Relaxed structures from a DFT study of Mg at the Σ11 (113)[1-10] symmetric tilt grain boundary in fcc Al

They can include metastable forms and reference structures, such as a clean host or a free molecule. Learned potentials proposed many of the starting structures, and made any amorphous part.

A slab (Al153Mg), relaxed in r2SCAN with the first 21 atoms held:
154
Lattice="9.8863 4.6841 0 0 9.3683 0 0 0 38.39" pbc="T T F"
Al 2.116 4.889 18.475
Al 4.94 4.889 18.475
Al 7.765 4.889 18.475
Al 0.703 9.573 18.475
Al 3.528 9.573 18.475
Al 6.353 9.573 18.475
Al 9.177 9.573 18.475
Al 2.116 2.359 19.804
Al 4.94 2.359 19.804
Al 0.704 7.043 19.804
Al 3.528 7.043 19.804
Al 6.353 7.043 19.804
Al 9.177 7.043 19.804
Al 7.765 11.727 19.804
Al 2.116 4.893 21.148
Al 4.94 4.893 21.148
Al 7.765 4.893 21.148
Al 0.703 9.577 21.148
Al 3.528 9.577 21.148
Al 6.353 9.577 21.148
Al 9.177 9.577 21.148
Al 2.119 2.275 6.485
Al 0.707 6.959 6.484
Al 3.531 6.958 6.484
Al 6.355 6.958 6.485
Al 9.179 6.958 6.486
Al 4.943 11.643 6.484
Al 7.768 11.643 6.484
Al 0.708 4.416 7.557
Al 3.533 4.416 7.558
Al 6.358 4.416 7.557
Al 9.182 4.416 7.558
Al 2.121 9.1 7.558
Al 4.945 9.1 7.559
Al 7.77 9.1 7.558
Al 0.707 1.874 8.878
Al 3.532 1.874 8.878
Al 2.12 6.558 8.877
Al 4.944 6.558 8.877
Al 7.768 6.558 8.879
Al 6.357 11.243 8.877
Al 9.181 11.242 8.877
Al 2.128 4.028 10.022
Al 4.953 4.028 10.022
Al 7.777 4.028 10.023
Al 0.715 8.712 10.022
Al 3.54 8.712 10.023
Al 6.365 8.712 10.022
Al 9.189 8.712 10.023
Al 2.122 1.475 11.275
Al 0.71 6.159 11.275
Al 3.535 6.158 11.274
Al 6.359 6.159 11.275
Al 9.184 6.159 11.275
Al 4.947 10.843 11.275
Al 7.771 10.843 11.275
Al 0.708 3.611 12.463
Al 3.533 3.612 12.463
Al 6.358 3.611 12.463
Al 2.12 8.295 12.463
Al 4.945 8.295 12.462
Al 7.77 8.296 12.463
Al 9.182 12.98 12.463
Al 0.706 1.048 13.686
Al 2.117 5.732 13.686
Al 4.942 5.731 13.685
Al 7.767 5.732 13.686
Al 3.53 10.416 13.686
Al 6.354 10.416 13.686
Al 9.179 10.416 13.685
Al 2.113 3.172 14.892
Al 4.938 3.172 14.893
Al 0.7 7.856 14.893
Al 3.526 7.856 14.892
Al 6.35 7.856 14.892
Al 9.175 7.857 14.893
Al 7.762 12.54 14.892
Al 0.699 5.308 16.089
Al 3.524 5.308 16.088
Al 6.349 5.307 16.088
Al 9.174 5.308 16.088
Al 2.112 9.992 16.089
Al 4.936 9.992 16.089
Al 7.761 9.992 16.089
Al 0.701 2.752 17.33
Al 3.526 2.752 17.33
Al 2.113 7.437 17.331
Al 4.938 7.436 17.33
Al 7.762 7.436 17.33
Al 6.35 12.121 17.331
Al 9.175 12.121 17.331
Al 0.705 2.756 22.277
Al 3.53 2.756 22.276
Al 2.118 7.44 22.277
Al 4.943 7.439 22.278
Al 7.768 7.439 22.277
Al 6.355 12.124 22.276
Al 9.18 12.124 22.276
Al 0.706 5.32 23.537
Al 3.529 5.32 23.535
Al 6.357 5.317 23.539
Al 9.181 5.322 23.538
Al 2.119 10.006 23.538
Al 4.942 10.003 23.536
Al 7.768 10.003 23.534
Al 2.125 3.191 24.703
Al 4.948 3.187 24.704
Al 0.714 7.877 24.706
Al 3.538 7.876 24.703
Al 6.365 7.872 24.704
Al 9.188 7.875 24.704
Al 7.777 12.558 24.703
Al 4.956 5.755 25.949
Al 6.368 10.441 25.948
Al 0.719 1.08 25.965
Al 2.131 5.764 25.955
Al 7.788 5.758 25.961
Al 3.538 10.442 25.961
Al 9.194 10.447 25.954
Al 0.724 3.63 27.137
Al 3.541 3.621 27.131
Al 6.37 3.618 27.124
Al 2.137 8.313 27.135
Al 4.964 8.301 27.12
Al 7.79 8.303 27.128
Al 9.196 12.997 27.137
Al 2.136 1.502 28.422
Al 0.729 6.193 28.389
Al 3.557 6.177 28.38
Al 6.38 6.167 28.375
Al 9.209 6.184 28.418
Al 4.964 10.854 28.377
Al 7.788 10.861 28.381
Al 2.129 4.04 29.546
Al 4.955 4.014 29.524
Al 7.771 4.025 29.523
Al 3.568 8.712 29.522
Al 6.387 8.699 29.523
Al 9.212 8.721 29.546
Al 0.729 8.734 29.55
Al 4.963 6.542 30.841
Al 2.166 6.601 30.823
Al 6.381 11.227 30.841
Al 9.18 11.285 30.824
Al 3.612 1.847 30.854
Al 7.732 6.53 30.851
Mg 0.728 1.971 31.144
Al 3.514 4.399 31.929
Al 6.322 4.381 31.934
Al 2.219 9.054 31.949
Al 5.026 9.066 31.931
Al 7.837 9.081 31.928
Al 9.126 4.367 31.952
Al 0.732 4.652 31.988
